Relaxed structures: amorphous Hf39Zr36La25 oxide

A learned potential made each cell by melting and quenching, and DFT then relaxed it at 0 K.

A cell of the glass, with its volume free (Hf14La8O66Zr13), relaxed in r2SCAN+rVV10:
101
Lattice="11.0894 0 0 0 11.0894 0 0 0 11.0894" pbc="T T T"
O 7.786 6.01 0.222
Zr 0.541 3.318 0.268
O 2.48 10.37 0.273
O 1.616 1.69 0.496
O 4.803 3.511 0.844
Hf 6.314 7.321 0.788
Hf 0.381 6.512 0.897
O 5.249 9.226 0.874
Zr 8.759 1.525 0.974
O 10.086 7.957 0.991
O 1.72 4.815 1.241
Hf 8.67 4.562 1.414
O 1.774 7.788 1.419
O 7.095 0.135 1.595
La 3.641 0.939 1.584
O 10.202 3.172 1.739
O 4.864 6.362 1.813
La 0.435 9.792 1.866
Hf 3.733 4.578 2.157
O 9.816 0.448 2.323
O 7.798 2.781 2.341
O 7.439 8.278 2.266
O 10.186 5.742 2.382
O 3.082 2.757 2.826
O 7.727 5.447 3.014
Zr 6.555 10.061 3.167
O 2.34 10.528 3.179
Hf 8.914 7.224 3.252
O 5.406 4.199 3.52
O 4.878 0.152 3.709
O 10.329 8.587 3.68
O 5.094 8.681 3.705
Hf 7.275 3.685 4.081
Zr 9.604 1.101 4.227
La 0.024 4.271 4.23
O 3.165 5.034 4.162
O 0.381 1.857 4.497
La 5.485 6.554 4.484
Zr 3.59 9.731 4.453
O 7.852 10.786 4.475
O 1.092 6.418 4.645
O 9.146 3.026 4.675
O 7.577 7.573 4.837
La 4.143 2.674 4.859
O 9.707 6.238 5.039
O 6.4 2.346 5.316
Zr 0.005 7.923 5.416
O 10.244 10.784 5.529
O 1.594 9.318 5.563
O 3.582 7.56 5.673
O 7.44 4.698 5.944
Hf 2.526 5.777 5.896
La 1.178 0.543 6.189
Zr 8.461 10.155 6.483
O 3.794 10.39 6.464
O 4.162 4.447 6.645
Zr 8.242 6.575 6.551
O 1.268 4.297 6.651
O 9.523 8.294 6.72
O 3.101 1.865 6.804
O 8.307 1.158 6.952
O 6.764 9.321 7.016
Zr 7.177 2.895 7.139
O 6.053 6.683 7.058
O 1.153 7.242 7.173
Zr 2.695 8.673 7.274
O 9.816 5.597 7.965
Hf 2.707 3.386 8.135
Zr 4.232 0.483 8.212
O 5.721 1.886 8.219
O 2.724 5.623 8.231
O 0.287 1.029 8.283
O 8.789 3.181 8.436
Zr 4.792 5.651 8.357
O 4.121 7.82 8.361
O 9.183 10.307 8.381
Hf 0.637 5.635 8.5
Hf 6.2 8.257 8.557
O 6.563 4.402 8.741
O 7.916 6.92 8.672
O 2.281 10.085 8.672
Zr 9.412 1.203 8.81
O 2.917 1.564 9.248
O 5.221 10.045 9.197
O 1.118 3.845 9.387
O 4.179 3.935 9.398
Hf 8.439 5 9.463
La 9.665 8.516 9.761
Hf 1.313 0.357 10.017
O 0.73 6.987 9.997
O 5.389 6.805 10.107
O 7.99 0.674 10.304
Hf 5.741 2.991 10.299
O 7.297 8.79 10.323
O 10.269 1.88 10.598
O 5.194 1.107 10.739
O 10.925 10.268 10.659
O 10.13 4.966 10.821
La 3.266 8.357 10.815
Hf 6.404 10.566 10.851
O 7.746 3.416 10.954

A cell of the glass, with its volume free (Hf13La10O65Zr12), relaxed in r2SCAN+rVV10:
100
Lattice="10.925 0 0 0 10.925 0 0 0 10.925" pbc="T T T"
Hf 2.225 2.668 0.253
O 4.564 10.062 0.33
O 9.632 4.486 0.523
O 1.919 4.879 0.515
O 6.974 3.681 0.563
La 2.09 8.823 0.64
Zr 7.841 10.85 0.729
O 9.103 1.563 0.808
O 4.016 7.284 0.899
O 4.242 3.118 1.015
Zr 3.802 5.28 1.097
O 0.398 7.278 1.236
O 2.278 0.808 1.297
La 7.917 6.022 1.39
Hf 0.158 0.915 1.486
O 0.852 2.821 1.716
O 6.422 8.417 1.74
O 0.535 9.889 1.947
O 8.814 9.525 2.096
O 5.598 5.702 2.223
La 4.184 0.165 2.432
O 6.885 0.464 2.463
La 0.565 5.039 2.456
La 5.85 3.457 2.839
O 3.323 8.766 2.756
O 3.241 4.636 2.963
Hf 5.043 7.557 3.027
Zr 10.545 8.396 3.007
O 9.474 6.543 3.102
O 10.485 1.181 3.39
O 7.927 4.402 3.463
Zr 7.475 9.53 3.716
O 4.342 2.086 3.892
O 1.153 6.967 3.958
La 8.638 2.162 4.177
O 5.469 9.446 4.163
O 6.903 7.271 4.26
O 2.906 10.66 4.51
O 0.58 9.385 4.647
O 1.248 4.099 4.661
O 4.048 7.068 4.682
Zr 2.582 8.582 4.688
O 9.105 8.813 4.715
Hf 3.283 3.764 4.797
Zr 8.503 5.854 4.836
O 5.236 4.305 5.103
O 7.487 0.066 5.208
La 0.99 0.841 5.231
O 9.572 4.12 5.54
La 4.789 0.356 5.783
Zr 0.998 5.767 5.837
O 10.053 6.701 5.946
O 9.688 1.529 6.098
O 2.966 2.139 6.067
O 7.094 2.417 6.308
La 5.664 7.627 6.374
Zr 10.455 8.681 6.379
O 3.771 9.038 6.404
O 2.936 5.058 6.454
O 1.552 7.72 6.491
O 7.438 5.495 6.623
Hf 6.057 4.004 6.866
Hf 8.01 0.731 7.107
O 0.91 10.179 7.146
Zr 10.112 3.315 7.325
O 0.514 4.835 7.574
O 9.233 10.07 7.602
O 0.774 1.882 7.661
O 6.237 0.036 7.774
O 5.26 5.839 7.829
O 3.506 0.162 7.939
O 4.553 3.202 8.015
O 7.542 7.793 7.95
Zr 2.495 8.911 8.023
Hf 2.78 2.076 8.067
Hf 3.381 5.268 8.449
O 10.573 8.024 8.443
O 9.079 1.83 8.661
Zr 7.536 5.913 8.774
Zr 0.037 0.204 8.893
O 6.904 3.828 8.93
O 9.255 4.512 8.855
O 2.43 6.954 8.998
O 4.493 8.817 9.046
O 2.238 3.663 9.247
Hf 8.828 8.727 9.225
Hf 4.998 10.862 9.41
O 1.586 9.94 9.586
La 0.137 5.938 9.787
O 3.823 1.636 9.921
O 4.452 4.874 10.142
O 8.893 6.912 10.132
Hf 5.41 3.054 10.15
O 7.067 9.517 10.204
O 0.667 1.544 10.318
O 9.639 10.297 10.314
O 6.468 1.231 10.389
Hf 8.6 3.116 10.403
O 6.446 6.508 10.37
Hf 5.524 8.217 10.779

A cell of the glass, with its volume free (Hf14La8O66Zr13), relaxed in r2SCAN+rVV10:
101
Lattice="11.0136 0 0 0 11.0136 0 0 0 11.0136" pbc="T T T"
O 2.85 1.867 0.006
O 10.682 4.392 0.092
O 4.708 6.543 0.082
O 5.979 8.789 0.063
O 0.02 1.8 0.322
O 10.691 10.273 0.343
O 2.858 9.939 0.43
Hf 1.336 3.408 0.686
Zr 6.524 5.774 0.72
Hf 1.407 0.363 0.83
O 7.953 4.26 0.843
O 4.911 0.411 0.853
O 8.06 7.209 1.012
Zr 9.143 0.531 1.105
O 3.203 4.475 1.166
O 7.381 1.822 1.324
Hf 4.679 9.522 1.323
La 10.023 6.052 1.52
O 8.2 9.859 1.56
Hf 2.454 6.433 1.729
O 0.848 7.678 1.953
La 4.426 2.459 2.054
O 1.836 2.047 2.175
O 1.017 4.812 2.333
O 3.663 7.957 2.258
O 6.241 6.508 2.597
Zr 7.513 8.246 2.689
O 1.244 10.721 2.758
O 9.555 1.466 2.853
Zr 8.034 3.031 2.867
O 5.704 9.348 3.106
O 6.188 3.77 3.24
O 9.506 7.895 3.26
O 8.659 5.112 3.509
Hf 0.605 8.971 3.496
O 7.062 1.096 3.635
O 3.944 0.579 3.756
O 2.387 6.434 3.974
Zr 1.972 1.25 4.125
O 3.131 3.076 4.156
Zr 1.693 4.446 4.277
Zr 4.026 7.896 4.291
Hf 5.73 0.026 4.537
Zr 6.64 5.307 4.503
O 2.362 9.063 4.553
O 10.396 10.306 4.561
Hf 8.88 0.661 4.719
O 7.315 7.425 4.691
O 8.455 2.662 4.905
O 0.634 2.813 4.905
O 4.838 6.081 4.853
Zr 9.389 6.789 4.995
O 0.055 8.011 5.272
O 7.607 10.165 5.261
O 0.029 5.523 5.358
O 5.144 9.256 5.632
O 8.176 5.426 6.031
O 1.908 0.794 6.085
O 5.664 1.09 6.236
La 9.86 3.635 6.307
O 2.455 4.939 6.269
Hf 1.5 6.971 6.273
O 3.413 7.487 6.376
O 5.954 4.283 6.458
Hf 6.958 8.614 6.465
O 9.716 0.621 6.647
O 8.964 8.132 6.615
Hf 10.399 9.599 6.622
Zr 4.339 5.606 6.856
La 3.24 10.122 6.881
O 1.23 8.981 7.245
O 6.079 6.88 7.279
La 2.164 2.782 7.493
Zr 5.573 2.396 7.712
Zr 7.431 5.332 7.986
O 3.793 1.233 8.088
O 1.067 6.526 8.119
O 0.032 3.187 8.245
O 4.204 3.915 8.275
O 9.364 5.27 8.28
O 6.85 9.036 8.424
O 7.339 3.354 8.558
O 10.108 9.662 8.638
O 3.977 6.433 8.719
La 10.505 0.97 9.039
O 4.046 9.446 9.079
Hf 5.333 7.856 9.338
Zr 0.063 5.283 9.351
O 1.694 0.121 9.51
O 5.718 1.542 9.609
O 7.005 6.446 9.702
O 1.914 4.059 9.767
La 1.212 8.566 9.752
Hf 3.853 0.44 9.993
O 8.539 1.11 10.221
Hf 3.723 4.973 10.152
La 8.527 8.697 10.176
O 10.335 7.07 10.278
Hf 7.144 2.658 10.544
O 2.034 6.444 10.795
O 5.506 3.991 10.905

A cell of the glass, with its volume free (Hf14La8O64Zr12), relaxed in r2SCAN+rVV10:
98
Lattice="10.8902 0 0 0 10.8902 0 0 0 10.8902" pbc="T T T"
O 0.045 0.207 0.344
Hf 7.417 0.231 0.496
O 2.534 6.644 0.459
O 1.206 2.522 0.599
O 7.218 5.006 0.624
O 4.174 9.123 0.553
O 6.326 2.077 0.726
O 6.628 8.053 0.837
O 9.949 3.822 0.899
O 8.855 9.598 0.869
O 3.875 1.223 1.053
Zr 8.098 6.801 1.222
O 8.839 1.454 1.27
O 3.976 4.241 1.371
Zr 1.954 0.72 1.47
Hf 7.888 3.288 1.502
O 10.057 6.94 1.603
O 1.326 9.489 1.811
O 6.281 10.704 2.074
Zr 3.096 5.921 2.226
Hf 4.758 2.559 2.291
O 1.113 5.064 2.278
Zr 5.257 8.762 2.328
Zr 10.124 10.275 2.314
Hf 0.389 3.259 2.485
O 4.801 6.832 2.489
O 0.156 1.17 2.804
O 6.47 3.591 2.879
O 2.584 2.649 2.986
O 9.223 3.36 3.29
O 8.117 6.437 3.279
O 2.401 0.176 3.454
O 2.038 7.162 3.488
O 8.797 0.105 3.721
La 10.729 6.392 3.874
Hf 1.955 9.126 3.854
O 3.978 9.088 3.871
O 6.705 9.056 3.855
O 5.084 1.52 3.985
Hf 6.738 0.318 4.098
O 10.664 9.006 4.052
O 0.504 3.112 4.579
Hf 2.098 1.709 4.771
Zr 9.675 1.723 4.812
La 7.49 4.311 4.902
Zr 7.669 7.647 4.854
O 7.569 1.961 5.072
O 6.225 6.519 5.433
O 0.489 0.58 5.532
O 9.023 6.233 5.755
O 5.133 4.127 5.933
O 1.784 8.949 5.927
O 6.204 10.658 5.942
O 1.04 5.709 6.015
O 3.29 0.698 6.056
O 8.64 8.811 6.261
La 4.249 9.291 6.284
Hf 10.571 9.687 6.321
O 9.563 3.148 6.358
O 9.087 0.42 6.721
La 5.179 1.978 6.695
O 2.029 2.864 6.72
O 3.777 6.819 6.811
Zr 0.448 4.084 7.011
Hf 5.374 5.698 7.038
Hf 1.862 6.989 7.43
O 0.003 7.866 7.367
O 7.224 3.772 7.635
O 6.039 8.678 7.639
Zr 9.1 6.959 7.747
Zr 7.414 10.154 7.655
La 1.926 0.896 8.049
Zr 8.573 2.219 7.973
O 7.141 6.376 7.986
O 6.839 1.178 8.07
O 0.194 10.281 8.216
O 9.915 5.199 8.299
O 4.044 10.52 8.342
O 1.702 5.306 8.612
O 10.822 2.471 8.71
O 8.587 8.828 8.824
O 2.847 8.055 8.976
O 3.961 2.179 9.114
O 5.28 5.246 9.187
Hf 7.45 4.876 9.408
O 8.877 0.602 9.628
La 5.461 7.951 9.685
O 8.423 3.139 9.909
Hf 10.037 9.733 9.855
O 6.286 10.309 9.927
La 3.388 4.177 10.019
Zr 4.466 0.43 10.072
O 8.681 6.445 10.095
O 0.343 8.183 10.277
O 2.422 10.732 10.392
Hf 10.211 2.078 10.608
La 0.107 5.814 10.699
Hf 2.245 8.671 10.772

A cell of the glass, with its volume free (Hf13La10O67Zr13), relaxed in r2SCAN+rVV10:
103
Lattice="11.1004 0 0 0 11.1004 0 0 0 11.1004" pbc="T T T"
O 0.829 3.816 0.133
O 9.22 5.142 0.197
Hf 5.604 7.112 0.332
O 7.287 8.356 0.288
O 0.854 1.046 0.412
O 2.754 9.188 0.702
Hf 4.615 10.34 0.684
O 8.39 10.979 0.691
O 0.282 9.412 0.83
Zr 2.524 4.757 1.041
O 3.901 6.322 1.048
O 9.251 2.66 1.146
O 1.433 6.706 1.167
Hf 7.745 4.197 1.38
O 9.449 7.404 1.381
Zr 9.472 9.469 1.381
O 6.644 5.893 1.562
Hf 0.074 2.575 1.703
O 5.039 8.47 2.042
Zr 1.386 10.76 1.974
O 5.877 10.957 2.165
Zr 3.011 7.767 2.299
O 6.756 2.78 2.399
O 3.366 3.691 2.446
O 0.766 4.32 2.542
O 3.461 10.91 2.497
O 10.488 -0.001 2.635
La 8.017 0.822 2.863
La 10.871 6.422 3.011
La 4.718 2.009 3.078
O 1.387 8.97 3.063
O 1.267 1.585 3.152
O 8.625 5.048 3.22
O 8.611 9.178 3.322
La 7.253 7.114 3.439
O 9.896 2.586 3.574
O 2.547 6.299 3.805
Zr 4.963 10.002 3.901
O 3.514 8.501 4.167
La 2.103 4.034 4.522
O 5.506 5.65 4.63
O 6.01 0.411 4.65
Hf 10.953 1.201 4.704
Zr 9.018 3.854 4.849
O 11.093 7.854 4.944
O 9.086 0.333 4.968
O 5.803 8.328 4.995
Zr 1.675 9.037 5.117
O 10.643 5.036 5.215
Hf 9.46 9.372 5.211
O 4.124 2.726 5.259
O 7.143 3.117 5.344
O 3.346 10.729 5.268
Hf 4.081 6.934 5.365
O 0.334 10.486 5.368
O 8.523 7.374 5.525
O 1.415 2.037 5.928
Hf 5.548 4.205 6.038
O 10.004 2.484 6.224
O 3.465 5.132 6.184
O 7.84 9.669 6.312
Zr 3.323 1.119 6.603
O 2.617 8.003 6.615
La 7.246 0.874 6.655
O 7.104 5.449 6.859
Zr 6.934 7.923 6.864
La 10.357 6.554 6.977
O 10.35 8.883 7.153
O 4.917 7.2 7.303
O 5.04 1.442 7.476
Hf 0.31 2.595 7.686
O 5.861 9.529 7.985
O 5.166 4.22 8.106
O 0.762 4.606 8.109
O 3.062 10.636 8.116
O 7.389 2.66 8.336
Zr 3.938 8.801 8.285
O 2.303 2.075 8.426
O 0.009 0.714 8.481
La 3.123 5.345 8.482
O 7.966 7.984 8.613
Hf 7.174 4.627 8.727
Hf 10.194 9.995 8.696
O 8.368 10.946 8.714
O 9.046 5.482 8.779
O 10.133 2.975 9.216
O 2.796 7.491 9.458
O 0.984 9.691 9.463
Zr 1.821 0.472 9.661
La 4.915 2.286 9.663
Zr 7.048 9.669 9.731
O 10.976 6.817 9.819
Hf 10.687 4.717 9.946
O 6.615 6.175 9.983
La 8.45 1.688 10.233
O 4.996 8.84 10.296
O 9.446 9.053 10.302
Zr 8.73 7.041 10.441
O 6.048 0.208 10.464
O 3.449 4.135 10.468
O 6.885 3.54 10.718
Hf 1.251 8.079 10.694
O 3.476 0.661 10.859

A cell of the glass, with its volume free (Hf14La8O66Zr13), relaxed in r2SCAN+rVV10:
101
Lattice="11.1864 0 0 0 11.1864 0 0 0 11.1864" pbc="T T T"
O 6.41 3.009 0.034
O 7.909 0.404 0.082
O 1.77 2.106 0.073
O 3.866 5.247 0.065
Hf 6.001 1.029 0.224
O 5.439 10.199 0.18
O 3.239 7.971 0.422
Zr 10.647 6.401 0.524
O 1.18 9.563 0.472
O 7.144 7.705 0.809
Hf 5.201 8.295 0.764
O 4.022 1.182 0.932
La 10.769 2.673 0.898
Zr 5.773 4.72 0.973
O 10.278 0.161 1.212
O 1.894 4.135 1.321
O 9.855 8.255 1.313
O 9.019 5.738 1.559
O 1.187 6.829 1.554
Hf 2.859 2.451 1.997
Hf 8.555 0.497 2.126
Zr 2.918 5.742 2.085
O 4.94 6.617 2.091
Hf 2.04 8.844 2.146
O 4.3 3.875 2.215
O 6.391 0.706 2.277
Zr 8.334 7.558 2.405
O 4.3 9.131 2.447
O 8.834 2.445 2.473
O 6.919 4.559 2.583
O 8.198 9.757 2.845
O 10.824 4.288 2.88
O 2.472 10.775 2.888
O 1.13 1.958 3.039
Zr 4.59 11.159 2.986
Hf 8.805 4.414 3.394
O 0.483 9.268 3.394
O 2.738 7.327 3.542
O 3.919 1.698 3.656
O 2.332 4.677 3.827
Zr 0.805 0.038 4.04
O 9.893 0.313 3.995
O 9.146 6.476 3.998
Hf 4.794 7.769 3.978
O 6.809 7.894 3.986
La 5.407 3.625 4.344
Hf 0.626 3.452 4.398
Hf 7.418 9.902 4.645
O 5.374 10.12 4.575
O 4.76 5.809 4.683
O 9.861 3.394 5.046
O 7.498 4.308 5.081
O 7.507 0.7 5.235
La 10.714 7.992 5.211
Zr 9.392 1.514 5.543
Zr 2.792 5.929 5.502
O 0.442 1.537 5.586
O 3.988 7.894 5.811
O 8.606 8.901 5.788
O 1.291 10.243 5.862
La 7.635 6.475 5.98
O 1.405 4.318 6.086
O 4.244 2.617 6.396
O 1.489 7.286 6.38
O 9.811 6.466 6.69
Hf 2.77 9.065 6.875
La 5.778 1.028 7.019
O 3.568 5.14 7.186
O 9.732 0.491 7.252
O 4.178 10.461 7.327
Hf 2.621 3.282 7.444
Zr 0.51 0.054 7.702
O 7.638 2.048 8.113
O 2.004 1.31 8.195
O 6.924 6.611 8.152
La 0.072 5.993 8.314
O 1.206 9.406 8.263
O 6.823 10.627 8.544
O 3.547 8.27 8.585
O 1.106 3.956 8.669
La 4.596 6.135 9.015
Zr 8.624 0.541 9.168
Zr 4.973 9.933 9.209
O 3.473 3.246 9.354
La 7.991 3.936 9.527
O 10.68 11.101 9.516
O 5.011 0.962 9.565
O 2.114 6.318 9.641
O 9.214 6.106 9.877
Zr 7.711 7.442 9.874
O 5.642 8.109 9.944
O 8.753 9.192 9.929
Hf 3.036 1.197 10.013
Hf 1.999 8.448 10.044
O 3.037 10.399 9.983
O 9.333 2.291 10.151
O 0.034 7.829 10.207
Hf 2.084 4.391 10.437
O 6.535 5.593 10.51
O 0.045 4.69 10.859
Zr 10.377 9.716 11.087
